Relaxed point defects in Mg2Si2As3P (C2)

Each is one defect in a periodic cell, named by the atoms that it adds and removes. Nearby atoms may have rearranged, and its site needn't be the most stable one. Unless it was free, the lattice is the bulk crystal's, which may come from another functional.

Pd in place of one Si atom (As18Mg12P6PdSi11, charge -3, atomic moments summing to 0.6 μB), relaxed in r2SCAN:
48
Lattice="-3.222 8.8274 -5.1347 3.222 8.8274 5.1347 5.5766 0 -10.2819" pbc="T T T"
As 3.37 7.339 -11.792
As 3.51 13.108 -11.673
Mg 1.405 8.947 -11.089
As 5.509 4.009 -10.382
As 5.469 9.888 -10.277
Mg 3.768 5.779 -9.691
Mg 3.816 11.802 -9.527
As 1.831 10.239 -8.834
Si 5.977 8.67 -8.354
Si 5.996 14.68 -8.379
Pd 5.984 2.668 -8.272
P 3.938 1.718 -7.708
P 4.182 7.439 -7.737
P 4.228 13.473 -7.634
Si 2.417 8.71 -7.111
Si 2.376 14.63 -7.067
Si 2.191 2.767 -7.035
As 6.629 10.227 -6.713
As 0.551 7.371 -6.59
As 0.617 13.128 -6.558
Mg 4.715 5.733 -5.865
Mg 4.786 11.788 -5.784
Mg -1.339 9.01 -5.709
As 2.984 9.947 -5.181
As 2.806 15.988 -5.171
As 2.756 4.108 -5.14
Mg 0.899 5.843 -4.48
Mg 6.919 8.927 -4.433
Mg 1.21 11.741 -4.424
As 5.009 7.24 -3.706
As -0.718 10.344 -3.6
As 4.943 13.206 -3.605
Si 3.224 2.84 -3.198
Si 3.209 8.676 -3.19
Si 3.203 14.725 -3.208
P 1.381 1.674 -2.612
P 1.444 7.425 -2.559
P 1.383 13.574 -2.632
Si -0.437 2.953 -2.08
Si -0.348 8.71 -2.033
Si -0.449 14.669 -1.865
As 3.515 10.253 -1.458
Mg 1.466 11.751 -0.884
Mg 1.758 5.714 -0.68
As 0.024 16.044 0.018
Mg 4.097 8.829 0.655
As 2.083 13.144 1.237
As 2.184 7.23 1.444

Pd in place of one Si atom (As18Mg12P6PdSi11, charge -1, atomic moments summing to 0.6 μB), relaxed in r2SCAN:
48
Lattice="-3.222 8.8274 -5.1347 3.222 8.8274 5.1347 5.5766 0 -10.2819" pbc="T T T"
As 3.39 7.179 -11.695
Mg 1.438 8.688 -10.85
As 5.483 9.989 -10.283
As 5.553 15.906 -10.291
Mg 3.68 11.805 -9.678
Mg 3.894 5.761 -9.495
As 1.829 4.3 -8.766
As 1.799 10.235 -8.786
Pd 5.699 2.838 -8.519
Si 5.999 14.61 -8.361
Si 5.999 8.789 -8.307
P 4.204 7.566 -7.678
P 4.175 13.426 -7.748
P 4.12 1.529 -7.462
Si 2.378 8.743 -7.064
Si 2.39 14.634 -7.096
Si 2.346 2.787 -6.996
As 6.547 4.359 -6.706
As 0.58 7.276 -6.608
As 6.631 10.297 -6.588
As 0.593 13.2 -6.593
Mg 4.663 5.892 -5.796
Mg -1.386 8.808 -5.845
Mg 4.626 11.787 -5.844
As 2.802 4.137 -5.107
As 2.783 10.048 -5.142
As 2.782 15.844 -5.111
Mg 0.948 5.866 -4.448
Mg 7.042 8.917 -4.378
Mg 0.848 11.736 -4.435
As 5.015 7.344 -3.659
As -1.106 10.198 -3.674
Si 3.226 2.863 -3.177
Si 3.197 8.785 -3.194
Si 3.227 14.573 -3.18
P 1.421 1.666 -2.594
P 1.373 7.602 -2.637
P 1.348 13.45 -2.6
Si -0.377 2.915 -2.03
Si -0.489 8.719 -1.963
Si -0.476 14.649 -1.971
As 3.693 10.253 -1.427
Mg 1.922 6.029 -0.772
Mg 1.673 11.737 -0.767
As 0.204 4.232 -0.203
Mg 4.213 8.827 0.68
As 2.18 13.158 1.339
As 2.213 7.362 1.455

Pd in place of one Si atom (As18Mg12P6PdSi11, charge +1, atomic moments summing to 0.6 μB), relaxed in r2SCAN:
48
Lattice="-3.222 8.8274 -5.1347 3.222 8.8274 5.1347 5.5766 0 -10.2819" pbc="T T T"
As 3.442 13.155 -11.808
As 3.387 7.228 -11.714
Mg 1.433 8.742 -10.891
As 5.554 15.896 -10.292
As 5.556 10 -10.246
Mg 3.727 11.752 -9.608
Mg 3.823 5.853 -9.507
As 1.788 10.241 -8.8
Pd 5.861 2.852 -8.433
Si 6.006 14.616 -8.355
Si 6.026 8.778 -8.287
P 4.167 13.45 -7.755
P 4.22 7.576 -7.676
P 4.132 1.594 -7.568
Si 2.334 2.845 -7.052
Si 2.377 8.75 -7.077
Si 2.374 14.655 -7.107
As 0.586 7.292 -6.615
As 6.609 10.29 -6.577
Mg 4.608 11.799 -5.864
Mg 4.653 5.865 -5.838
Mg -1.39 8.822 -5.849
As 2.772 10.057 -5.157
As 2.813 4.131 -5.137
As 2.788 15.876 -5.138
Mg 0.957 5.872 -4.473
Mg 0.921 11.807 -4.465
Mg 7.001 8.867 -4.433
As 5.004 7.326 -3.697
As 5.051 13.161 -3.679
As -1.015 10.232 -3.623
Si 3.218 2.868 -3.191
Si 3.203 8.792 -3.218
Si 3.258 14.616 -3.208
P 1.367 7.613 -2.655
P 1.413 1.683 -2.57
P 1.425 13.449 -2.597
Si -0.408 2.89 -2.021
Si -0.37 14.658 -2.005
Si -0.439 8.731 -1.889
As 3.787 4.39 -1.484
As 3.751 10.234 -1.449
Mg 1.896 6.025 -0.774
Mg 1.758 11.744 -0.747
As 0.117 4.21 -0.144
Mg 4.223 8.838 0.692
As 2.225 7.34 1.445
As 2.198 13.174 1.376

Pd in place of one Si atom (As18Mg12P6PdSi11, charge +3, atomic moments summing to 0.5 μB), relaxed in r2SCAN:
48
Lattice="-3.222 8.8274 -5.1347 3.222 8.8274 5.1347 5.5766 0 -10.2819" pbc="T T T"
As 3.454 13.19 -11.763
As 3.386 7.261 -11.695
Mg 1.405 8.772 -10.921
As 5.587 10.012 -10.236
Mg 3.712 11.714 -9.561
Mg 3.759 5.889 -9.493
As 1.754 10.217 -8.797
Pd 5.979 2.812 -8.323
Si 6.012 8.744 -8.285
Si 6.011 14.612 -8.311
P 4.156 13.45 -7.752
P 4.206 7.561 -7.654
P 4.123 1.66 -7.64
Si 2.311 2.887 -7.064
Si 2.359 8.729 -7.079
Si 2.354 14.642 -7.09
As 0.604 7.246 -6.603
As 6.557 10.242 -6.566
Mg -1.352 8.785 -5.879
Mg 4.553 11.769 -5.878
Mg 4.628 5.87 -5.808
As 2.809 4.129 -5.128
As 2.724 10.007 -5.129
As 2.783 15.872 -5.137
Mg 0.944 11.833 -4.452
Mg 0.958 5.859 -4.438
Mg 7.006 8.827 -4.443
As 5.021 7.316 -3.676
As 5.015 13.143 -3.714
As -0.974 10.158 -3.636
Si 3.191 2.845 -3.185
Si 3.216 8.763 -3.187
Si 3.248 14.62 -3.213
P 1.397 7.562 -2.603
P 1.385 1.662 -2.544
P 1.444 13.429 -2.545
Si -0.453 2.833 -1.971
Si -0.328 14.667 -1.95
Si -0.382 8.71 -1.857
As 3.77 4.366 -1.481
As 3.795 10.205 -1.432
Mg 1.864 5.939 -0.72
Mg 1.836 11.749 -0.676
As 0.017 4.107 -0.026
As 0.022 15.901 0.036
Mg 4.207 8.807 0.716
As 2.208 7.285 1.465
As 2.212 13.174 1.466
